Relaxed structures from a DFT study of O on N's site next to interstitial H in Si2N2O (Cmc21)

They can include metastable forms, forms that only their symmetry keeps from distorting, and reference structures, such as a clean host or a free molecule. Many lattices were held, and may come from another functional. Learned potentials proposed many of the starting structures, and made any amorphous part.

A supercell with the defect (1 H, 31 N, 17 O and 32 Si atoms), relaxed in r2SCAN:
81
Lattice="8.8847 5.501 0 4.4423 -8.2515 4.8559 4.4423 2.7505 -9.7118" pbc="T T T"
Si 7.274 -0.834 -7.308
Si 6.02 1.924 -7.271
Si 11.747 1.927 -7.301
Si 10.462 4.677 -7.302
O 4.449 1.584 -7.029
O 8.898 4.327 -7.032
N 11.404 3.445 -6.55
N 6.948 0.671 -6.545
N 10.797 0.706 -6.533
N 6.399 3.421 -6.495
N 15.249 3.425 -6.548
N 10.822 6.184 -6.528
Si 6.04 -1.948 -4.869
Si 11.749 -1.905 -4.855
Si 7.336 0.806 -4.88
Si 10.456 0.841 -4.852
Si 16.221 0.827 -4.853
Si 11.772 3.575 -4.874
Si 6.003 3.524 -4.806
Si 10.462 6.325 -4.848
O 13.333 -1.545 -4.698
O 8.908 -4.341 -4.611
O 8.885 1.193 -4.604
O 13.35 3.862 -4.641
N 6.4 -3.449 -4.101
N 11.405 -3.423 -4.086
N 7.026 -0.734 -4.128
N 10.833 -0.667 -4.087
N 15.835 -0.675 -4.087
N 6.292 1.964 -4.128
N 11.394 2.073 -4.108
N 10.855 4.817 -4.105
H 4.807 0.011 -3.183
Si 5.574 1.175 -2.749
Si 6.02 -3.608 -2.432
Si 11.767 -3.592 -2.409
Si 7.357 -0.893 -2.432
Si 10.486 -0.833 -2.416
Si 16.206 -0.832 -2.419
Si 11.765 1.919 -2.435
Si 10.494 4.678 -2.431
O 13.333 1.569 -2.191
O 8.921 4.36 -2.169
O 8.92 -1.178 -2.142
O 4.413 2.02 -2.006
N 6.949 -4.832 -1.658
N 6.403 -2.11 -1.68
N 11.411 -2.077 -1.659
N 6.847 0.602 -1.713
N 1.991 0.679 -1.661
N 10.837 0.681 -1.68
N 11.402 3.429 -1.679
O 6.513 3.573 -1.577
Si 7.252 0.826 -0.062
Si 7.316 -4.669 0.014
Si 2.86 -1.932 -0.001
Si 6.013 -1.933 -0.011
Si 11.752 -1.948 0.02
Si 1.598 0.832 0.011
Si 10.421 0.816 -0.021
Si 6.022 3.602 -0.016
O 4.436 -1.618 0.233
O 8.838 1.136 0.156
O 8.883 -4.335 0.264
O 13.328 -1.621 0.282
N 6.918 -0.676 0.742
N 10.806 -0.697 0.742
N 6.364 2.082 0.721
N 11.331 2.064 0.74
N 6.951 -6.184 0.775
N 11.386 -3.473 0.79
N 6.379 -3.433 0.761
N 1.954 -0.679 0.765
Si 5.963 -3.547 2.427
Si 10.444 -0.836 2.419
Si 7.262 -6.252 2.468
Si 11.801 -3.55 2.452
O 4.399 -3.897 2.632
O 8.873 -1.185 2.663
N 6.808 -4.791 3.225
N 11.414 -2.039 3.178

A supercell with the defect (1 H, 31 N, 17 O and 32 Si atoms), relaxed in HSE06:
81
Lattice="8.8847 5.501 0 4.4423 -8.2515 4.8559 4.4423 2.7505 -9.7118" pbc="T T T"
Si 7.275 -0.832 -7.307
Si 6.022 1.926 -7.269
Si 11.745 1.93 -7.299
Si 10.465 4.68 -7.301
O 4.449 1.604 -7.04
O 8.898 4.347 -7.047
N 6.938 0.668 -6.541
N 10.812 0.702 -6.528
N 6.411 3.418 -6.49
N 11.392 3.442 -6.544
N 15.261 3.424 -6.542
N 10.834 6.181 -6.523
Si 6.041 -1.947 -4.866
Si 11.749 -1.909 -4.853
Si 7.336 0.805 -4.879
Si 10.461 0.838 -4.851
Si 16.217 0.826 -4.85
Si 11.77 3.574 -4.871
Si 6.004 3.522 -4.806
Si 10.462 6.322 -4.847
O 13.333 -1.567 -4.702
O 8.907 -4.36 -4.618
O 8.888 1.174 -4.615
O 13.35 3.851 -4.647
N 6.41 -3.443 -4.096
N 11.392 -3.42 -4.082
N 7.016 -0.729 -4.123
N 10.847 -0.664 -4.083
N 15.822 -0.669 -4.08
N 6.302 1.966 -4.125
N 11.384 2.077 -4.103
N 10.864 4.82 -4.1
H 4.812 0.009 -3.196
Si 5.576 1.173 -2.754
Si 6.021 -3.605 -2.43
Si 11.764 -3.59 -2.408
Si 7.355 -0.89 -2.43
Si 10.488 -0.832 -2.415
Si 16.203 -0.829 -2.417
Si 11.762 1.922 -2.433
Si 10.493 4.68 -2.429
O 8.92 -1.16 -2.155
O 13.332 1.59 -2.201
O 8.918 4.377 -2.182
O 4.41 2.018 -2.022
N 6.935 -4.835 -1.653
N 6.414 -2.112 -1.674
N 11.398 -2.082 -1.654
N 6.838 0.599 -1.707
N 1.996 0.677 -1.657
N 10.849 0.677 -1.676
N 11.388 3.426 -1.674
O 6.522 3.573 -1.568
Si 7.252 0.824 -0.06
Si 7.312 -4.672 0.015
Si 11.749 -1.951 0.022
Si 2.858 -1.933 0.001
Si 6.015 -1.934 -0.009
Si 1.598 0.83 0.013
Si 10.425 0.814 -0.02
Si 6.025 3.601 -0.013
O 8.84 1.117 0.146
O 4.436 -1.637 0.223
O 8.882 -4.356 0.252
O 13.326 -1.641 0.271
N 6.906 -0.672 0.747
N 10.818 -0.692 0.747
N 6.38 2.086 0.727
N 11.321 2.068 0.745
N 6.936 -6.181 0.78
N 11.371 -3.469 0.796
N 6.391 -3.428 0.766
N 1.965 -0.675 0.769
Si 5.969 -3.546 2.429
Si 10.447 -0.831 2.421
Si 7.259 -6.254 2.468
Si 11.795 -3.546 2.455
O 4.402 -3.879 2.622
O 8.874 -1.164 2.651
N 6.803 -4.796 3.229
N 11.403 -2.04 3.184

A supercell with the defect (1 H, 31 N, 17 O and 32 Si atoms), relaxed in PBEsol:
81
Lattice="8.8847 5.501 0 4.4423 -8.2515 4.8559 4.4423 2.7505 -9.7118" pbc="T T T"
Si 7.275 -0.839 -7.31
Si 6.014 1.92 -7.274
Si 11.75 1.919 -7.303
Si 10.456 4.672 -7.305
O 4.448 1.544 -7.009
O 8.898 4.288 -7.01
N 6.966 0.676 -6.554
N 11.422 3.448 -6.561
N 15.225 3.429 -6.556
N 10.774 0.71 -6.542
N 6.379 3.427 -6.504
N 10.803 6.188 -6.537
Si 6.034 -1.941 -4.87
Si 11.755 -1.898 -4.86
Si 7.338 0.817 -4.881
Si 10.448 0.845 -4.854
Si 16.227 0.831 -4.858
Si 11.774 3.579 -4.878
Si 5.998 3.534 -4.81
Si 10.46 6.332 -4.85
O 13.334 -1.505 -4.685
O 8.91 -4.303 -4.595
O 8.883 1.227 -4.58
O 13.348 3.896 -4.616
N 6.385 -3.451 -4.11
N 11.424 -3.423 -4.094
N 7.034 -0.73 -4.134
N 10.815 -0.67 -4.096
N 15.854 -0.68 -4.099
N 6.278 1.969 -4.135
N 11.41 2.069 -4.118
N 10.838 4.814 -4.115
H 4.795 -0.01 -3.186
Si 5.575 1.167 -2.75
Si 6.015 -3.616 -2.435
Si 11.772 -3.596 -2.411
Si 7.358 -0.897 -2.433
Si 10.479 -0.841 -2.419
Si 16.21 -0.839 -2.424
Si 11.77 1.911 -2.439
Si 10.494 4.673 -2.434
O 13.332 1.526 -2.174
O 8.918 -1.219 -2.124
O 8.925 4.328 -2.147
O 4.426 2.017 -1.971
N 6.969 -4.83 -1.667
N 6.381 -2.107 -1.69
N 11.432 -2.072 -1.667
N 6.866 0.608 -1.719
N 1.985 0.68 -1.67
N 10.816 0.684 -1.69
N 11.424 3.43 -1.689
O 6.502 3.558 -1.596
Si 7.256 0.831 -0.063
Si 7.323 -4.664 0.011
Si 2.864 -1.925 -0.003
Si 6.006 -1.928 -0.015
Si 11.76 -1.941 0.018
Si 1.597 0.839 0.007
Si 10.415 0.821 -0.024
Si 6.019 3.605 -0.026
O 8.837 1.172 0.18
O 8.884 -4.293 0.288
O 4.435 -1.582 0.259
O 13.33 -1.583 0.307
N 6.935 -0.68 0.733
N 10.789 -0.699 0.734
N 6.344 2.079 0.714
N 11.346 2.062 0.731
N 6.978 -6.19 0.766
N 11.406 -3.474 0.78
N 6.358 -3.438 0.75
N 1.935 -0.68 0.756
Si 5.954 -3.553 2.423
Si 11.808 -3.557 2.449
Si 10.436 -0.843 2.416
Si 7.277 -6.257 2.466
O 4.395 -3.938 2.655
O 8.872 -1.225 2.683
N 6.822 -4.788 3.216
N 11.431 -2.037 3.169

A supercell with the defect (1 H, 31 N, 17 O and 32 Si atoms), relaxed in RPBE:
81
Lattice="8.8847 5.501 0 4.4423 -8.2515 4.8559 4.4423 2.7505 -9.7118" pbc="T T T"
Si 7.28 -0.847 -7.312
Si 6.007 1.911 -7.274
Si 11.756 1.909 -7.305
Si 10.448 4.663 -7.309
O 4.449 1.49 -6.994
O 8.897 4.237 -6.996
N 6.993 0.682 -6.563
N 10.744 0.717 -6.552
N 15.198 3.434 -6.568
N 11.443 3.451 -6.572
N 6.351 3.433 -6.512
N 10.776 6.192 -6.546
Si 6.028 -1.936 -4.875
Si 11.759 -1.888 -4.861
Si 7.342 0.825 -4.881
Si 16.235 0.841 -4.859
Si 10.438 0.854 -4.856
Si 11.775 3.584 -4.883
Si 10.453 6.341 -4.851
Si 5.992 3.543 -4.809
O 13.334 -1.456 -4.668
O 8.91 -4.251 -4.575
O 8.879 1.276 -4.561
O 13.346 3.931 -4.615
N 11.447 -3.426 -4.102
N 7.058 -0.738 -4.146
N 10.788 -0.674 -4.104
N 15.881 -0.684 -4.107
N 6.256 1.966 -4.142
N 15.245 2.043 -4.12
N 11.431 2.063 -4.126
N 10.813 4.809 -4.125
H 4.821 -0.021 -3.165
Si 5.58 1.155 -2.745
Si 6.01 -3.628 -2.437
Si 11.776 -3.604 -2.413
Si 7.366 -0.908 -2.436
Si 10.473 -0.85 -2.421
Si 16.217 -0.85 -2.424
Si 11.776 1.901 -2.441
Si 10.488 4.663 -2.436
O 13.332 1.473 -2.159
O 8.919 -1.275 -2.111
O 8.926 4.273 -2.132
O 4.422 1.975 -1.941
N 6.997 -4.826 -1.675
N 6.358 -2.105 -1.699
N 11.459 -2.066 -1.677
N 6.895 0.612 -1.729
N 1.955 0.684 -1.678
N 10.789 0.688 -1.7
N 11.451 3.435 -1.698
O 6.474 3.57 -1.607
Si 7.264 0.84 -0.064
Si 7.328 -4.655 0.012
Si 2.871 -1.915 -0.005
Si 6.001 -1.919 -0.017
Si 11.766 -1.931 0.016
Si 1.59 0.849 0.008
Si 10.41 0.831 -0.025
Si 6.013 3.617 -0.025
O 8.838 1.227 0.197
O 8.884 -4.245 0.311
O 4.437 -1.526 0.272
O 13.33 -1.531 0.323
N 6.33 -3.442 0.741
N 1.909 -0.684 0.748
N 6.964 -0.686 0.723
N 10.763 -0.703 0.724
N 6.32 2.077 0.704
N 11.374 2.059 0.721
N 7.002 -6.194 0.76
N 11.431 -3.477 0.77
Si 5.943 -3.559 2.421
Si 11.817 -3.562 2.446
Si 10.43 -0.852 2.414
Si 7.278 -6.262 2.467
O 4.392 -3.991 2.673
O 8.871 -1.276 2.699
N 6.843 -4.779 3.207
N 11.462 -2.027 3.158
